Relaxed surfaces of Cd2SbAs (P21/c)

Miller indices refer to the conventional cell with roughly a = 6.2 Å, b = 8.1 Å, c = 8.3 Å, beta = 90.3°. A slab's termination, or an adsorbate's site, needn't be the most stable one. Unless it was free, the lattice is the bulk crystal's, which may come from another functional.

A (001) slab (8 As, 16 Cd and 8 Sb atoms), relaxed in r2SCAN+rVV10:
32
Lattice="6.2646 0 0 0 8.0524 0 0 0 29.2838" pbc="T T F"
Sb 5.41 7.525 7.235
As 3.885 3.687 7.605
Cd 3.26 1.2 7.924
Cd 6.256 5.061 8.148
Sb 0.833 0.626 9.198
As 2.341 4.579 9.298
Cd 3.7 6.839 9.599
Cd 5.45 2.786 9.7
Cd 2.684 2.893 11.36
Cd 0.579 6.95 11.362
As 3.906 0.514 11.703
Sb 5.276 4.685 11.802
As 2.309 7.633 13.335
Cd 5.91 0.88 13.461
Sb 0.857 3.403 13.493
Cd 3.288 5.195 13.801
Cd 2.885 1.169 15.483
Cd 0.263 4.906 15.823
Sb 5.316 7.43 15.79
As 3.865 3.607 15.949
Sb 0.897 0.659 17.482
As 2.267 4.54 17.581
Cd 5.594 2.923 17.922
Cd 3.489 6.92 17.924
Cd 0.723 6.812 19.583
Cd 2.473 2.813 19.685
As 3.832 0.553 19.985
Sb 5.34 4.652 20.086
Cd 6.182 1.035 21.136
Cd 2.913 5.226 21.36
As 2.288 7.713 21.679
Sb 0.763 3.499 22.048

A (100) slab (8 As, 16 Cd and 8 Sb atoms), relaxed in r2SCAN+rVV10 with the first 16 atoms held:
32
Lattice="8.0524 0 0 0 8.2993 0 0 0 25.5007" pbc="T T F"
Sb 4.676 3.3 10.194
Sb 7.403 7.449 10.194
Cd 3.08 1.047 10.716
Cd 0.947 5.197 10.716
Cd 7.106 3.063 11.524
Cd 4.973 7.213 11.524
Sb 0.65 0.811 12.046
Sb 3.376 4.96 12.046
As 4.49 0.782 13.455
As 7.588 4.932 13.455
Cd 2.881 2.893 14.003
Cd 1.145 7.043 14.003
Cd 6.907 1.197 14.502
Cd 5.171 5.347 14.502
As 0.464 3.308 15.05
As 3.562 7.458 15.05
As 4.47 0.741 6.967
As 7.609 4.89 6.967
Cd 2.77 2.481 7.89
Cd 1.256 6.631 7.89
Cd 6.61 1.364 8.389
Cd 5.469 5.514 8.389
As 0.417 3.341 8.689
As 3.609 7.491 8.689
Sb 4.57 3.371 16.607
Sb 7.509 7.52 16.607
Cd 2.845 1.083 16.884
Cd 1.182 5.233 16.884
Cd 7.127 2.626 17.441
Cd 4.952 6.775 17.441
Sb 0.721 0.78 18.639
Sb 3.305 4.93 18.639

A (101) slab (12 As, 24 Cd and 12 Sb atoms), relaxed in r2SCAN+rVV10 with the first 20 atoms held:
48
Lattice="8.0524 0 0 0 10.4141 0 0 0 29.655" pbc="T T F"
Cd 4.973 1.75 12.013
As 7.588 9.181 12.182
As 0.464 6.924 12.48
Cd 3.08 3.941 12.65
Cd 5.171 8.882 13.268
Sb 0.65 2.952 13.571
Sb 4.676 6.054 13.588
Cd 1.145 0.124 13.89
Cd 7.106 5.065 14.509
As 4.49 2.082 14.679
As 3.562 10.239 14.976
Cd 0.947 7.256 15.146
Cd 6.907 1.783 15.765
Sb 3.376 6.267 16.067
Sb 7.403 9.369 16.084
Cd 2.881 3.438 16.387
Cd 4.973 8.38 17.005
As 7.588 5.397 17.175
As 0.464 3.14 17.473
Cd 3.08 0.157 17.642
Sb 0.184 6.738 7.804
Cd 2.769 7.553 8.267
Sb 4.565 9.759 8.329
Cd 5.135 2.057 8.76
Cd 1.226 4.322 8.806
As 7.85 2.065 8.861
Cd 6.927 8.728 9.399
As 4.491 6.03 9.647
As 3.54 3.812 9.96
Cd 0.95 0.338 10.403
Cd 7.055 5.904 10.431
Sb 3.538 10.008 10.978
Sb 7.168 3.171 11.204
Cd 2.915 7.165 11.488
Cd 5.137 5.156 18.167
Sb 0.884 9.15 18.451
Sb 4.514 2.313 18.677
Cd 0.998 6.417 19.224
Cd 7.102 1.569 19.252
As 4.513 8.508 19.695
As 3.562 6.291 20.008
Cd 1.125 3.593 20.256
Cd 6.827 7.999 20.849
As 0.202 10.256 20.794
Cd 2.918 10.264 20.895
Sb 3.487 2.562 21.326
Cd 5.283 4.768 21.388
Sb 7.868 5.583 21.851

A (111) slab (12 As, 24 Cd and 12 Sb atoms), relaxed in r2SCAN+rVV10:
48
Lattice="10.2023 0 0 3.8628 9.6712 0 0 0 26.7232" pbc="T T F"
Sb 6.251 4.5 7.379
Cd 3.923 6.011 7.878
Sb 4.422 8.864 8.048
Cd 7.889 6.517 8.152
Cd 6.982 1.945 8.316
As 4.507 0.994 8.681
Cd 1.939 1.665 8.768
As 10.448 3.742 8.865
As 12.118 5.43 9.403
Sb 8.69 0.235 9.665
As 8.369 8.479 9.719
Cd 10.869 7.681 9.92
Sb 6.184 4.775 10.325
Cd 5.359 7.601 10.385
Cd 8.919 4.676 10.993
Cd 5.387 2.001 11.069
Cd 10.083 2.084 11.298
Cd 3.357 4.65 11.488
Sb 2.598 1.896 11.976
Cd 7.294 8.902 12.216
Sb 10.563 6.356 12.557
Cd 12.178 8.807 12.59
As 4.526 8.055 12.97
As 6.735 1.218 13.26
As 8.517 2.893 13.463
As 4.387 5.728 13.753
Cd 6.937 4.975 14.134
Sb 8.552 7.426 14.166
Cd 11.821 4.88 14.508
Sb 2.452 2.215 14.747
Cd 5.556 9.132 15.236
Cd 5.169 2.027 15.425
Cd 9.865 2.11 15.655
Cd 10.196 9.106 15.73
Cd 3.554 6.181 16.338
Sb 12.93 9.008 16.398
Cd 8.246 6.102 16.804
As 10.746 5.303 17.005
Sb 6.562 3.876 17.058
As 6.997 8.352 17.32
As 4.804 0.369 17.858
Cd 3.111 2.446 17.955
As 10.745 3.117 18.042
Cd 8.27 2.167 18.407
Cd 11.226 7.266 18.571
Sb 4.49 4.919 18.675
Cd 4.99 7.771 18.845
Sb 12.864 9.282 19.344

A (11-1) slab (12 As, 24 Cd and 12 Sb atoms), relaxed in r2SCAN+rVV10:
48
Lattice="10.2023 0 0 -3.8307 9.65 0 0 0 26.8471" pbc="T T F"
As 4.728 7.677 7.905
Cd 2.209 7.351 7.992
Sb 6.42 1.114 8.314
Cd 6.691 6.001 8.309
As 2.021 3.143 8.372
Cd 3.605 1.088 8.555
Cd 9.259 0.435 8.661
Sb -1.788 8.254 8.901
Sb 0.174 6.308 9.401
Sb 6.215 3.604 9.633
As 0.532 2.086 9.992
Cd 3.371 4.564 10.14
Cd -1.304 4.002 10.207
As 4.345 7.145 10.358
Cd 7.042 0.009 10.89
Cd 6.918 7.251 11.26
Cd 1.991 0.296 11.408
Cd 1.366 7.444 11.641
As 4.53 0.443 12.213
Cd 5.477 3.002 12.373
As -1.727 5.54 12.711
Cd -0.128 3.283 12.796
Sb 2.589 3.764 12.865
Sb 8.419 1.049 13.178
Sb -3.401 9.042 13.669
Sb 2.429 6.327 13.983
As 6.744 4.551 14.136
Cd 5.146 6.809 14.051
Cd -0.46 7.089 14.474
As 0.488 9.648 14.634
Cd 3.652 2.647 15.206
Cd 6.858 0.146 15.439
Cd 8.302 2.841 15.587
Cd 1.806 0.433 15.957
As 0.672 2.947 16.489
Cd 6.321 6.09 16.64
Cd 1.647 5.528 16.707
As 4.486 8.006 16.855
Sb -1.197 6.487 17.214
Sb 4.843 3.783 17.446
Sb 6.806 1.838 17.946
Cd 9.791 0.007 18.187
Cd 1.412 9.004 18.292
Cd 8.529 4.09 18.538
As 2.996 6.948 18.475
Sb -1.402 8.978 18.534
As 0.29 2.415 18.943
Cd 2.809 2.74 18.855
